Relaxed point defects in C7Ta6Ca2 (P-3m1)

Each is one defect in a periodic cell, named by the atoms that it adds and removes. Nearby atoms may have rearranged, and its site needn't be the most stable one. Unless it was free, the lattice is the bulk crystal's, which may come from another functional.

One interstitial He atom (C49Ca14HeTa42), relaxed in r2SCAN with the lattice free:
106
Lattice="6.4031 5.5452 0 -4.8023 -13.8631 0 -12.8062 -11.0905 -22.0052" pbc="T T T"
C -16.007 -22.184 -22.003
C -14.406 -19.411 -22.002
C -12.805 -16.639 -22.002
C -11.204 -13.866 -22.002
C -12.804 -11.094 -22.003
C -9.604 -11.093 -22.003
C -8.002 -8.321 -22.002
Ta -14.405 -21.261 -20.742
Ta -12.804 -18.486 -20.742
Ta -11.204 -15.714 -20.741
Ta -12.805 -12.942 -20.741
Ta -9.605 -12.942 -20.742
Ta -11.204 -10.169 -20.741
Ta -8.003 -10.17 -20.741
C -12.805 -20.336 -19.454
C -11.205 -17.563 -19.453
C -12.805 -14.79 -19.454
C -9.604 -14.79 -19.454
C -11.204 -12.018 -19.453
C -8.003 -12.018 -19.454
C -9.603 -9.244 -19.453
Ta -12.806 -16.638 -18.163
Ta -9.604 -16.64 -18.165
Ta -11.204 -13.868 -18.163
Ta -8.003 -13.866 -18.164
Ta -9.604 -11.093 -18.165
Ta -8.002 -8.32 -18.163
Ta -6.401 -5.548 -18.165
C -12.806 -18.487 -16.914
C -11.204 -15.714 -16.912
C -8.002 -15.714 -16.914
C -9.603 -12.943 -16.914
C -8.002 -10.17 -16.912
C -6.402 -7.397 -16.912
C -4.801 -4.624 -16.913
Ta -12.803 -20.335 -15.601
Ta -11.205 -17.562 -15.604
Ta -9.604 -14.792 -15.601
Ta -8.004 -12.016 -15.601
Ta -6.402 -9.245 -15.602
Ta -4.802 -6.474 -15.604
Ta -3.199 -3.7 -15.604
C -9.603 -16.638 -14.407
C -8.003 -13.866 -14.408
C -9.603 -11.095 -14.407
C -6.403 -11.093 -14.407
C -8.002 -8.32 -14.407
C -4.801 -8.322 -14.407
C -6.403 -5.548 -14.407
Ca -7.996 -15.71 -12.862
Ca -9.603 -12.95 -12.862
Ca -6.409 -12.938 -12.862
Ca -7.998 -10.171 -12.861
Ca -4.802 -10.165 -12.861
Ca -6.405 -7.4 -12.861
Ca -4.801 -4.624 -12.885
He -4.801 -4.624 -10.282
Ca -6.403 -14.789 -9.143
Ca -4.84 -11.997 -9.1
Ca -6.402 -9.245 -9.137
Ca -3.199 -9.244 -9.143
Ca -4.8 -6.517 -9.1
Ca -1.6 -6.474 -9.143
Ca -3.162 -3.677 -9.1
C -6.413 -11.088 -7.588
C -3.201 -11.095 -7.601
C -4.8 -8.333 -7.588
C -1.6 -8.321 -7.597
C -3.202 -5.547 -7.601
C -1.589 -2.769 -7.588
C 0.003 -0.003 -7.601
Ta -8.003 -15.711 -6.394
Ta -6.405 -12.944 -6.394
Ta -4.802 -10.165 -6.391
Ta -3.197 -7.399 -6.394
Ta -1.596 -4.626 -6.391
Ta -0.002 -1.854 -6.391
Ta 1.602 0.921 -6.404
C -6.402 -14.789 -5.088
C -4.8 -12.021 -5.087
C -3.199 -9.245 -5.088
C -1.6 -6.474 -5.088
C -3.203 -3.699 -5.087
C 0.001 -3.7 -5.085
C 1.604 -0.925 -5.087
Ta -3.201 -11.094 -3.837
Ta -1.6 -8.321 -3.836
Ta -3.2 -5.547 -3.837
Ta 0 -5.549 -3.835
Ta -1.599 -2.774 -3.835
Ta 1.603 -2.777 -3.835
Ta 0.002 -0.004 -3.837
C -1.6 -10.17 -2.546
C -3.201 -7.396 -2.546
C 0.002 -7.397 -2.546
C -1.599 -4.624 -2.546
C 1.602 -4.624 -2.546
C 0.001 -1.852 -2.546
C 1.602 0.921 -2.546
Ta -3.2 -9.245 -1.258
Ta 0.001 -9.245 -1.258
Ta -1.6 -6.473 -1.258
Ta 1.602 -6.472 -1.258
Ta 0.001 -3.7 -1.258
Ta 1.602 -0.928 -1.258
Ta 3.203 1.845 -1.258
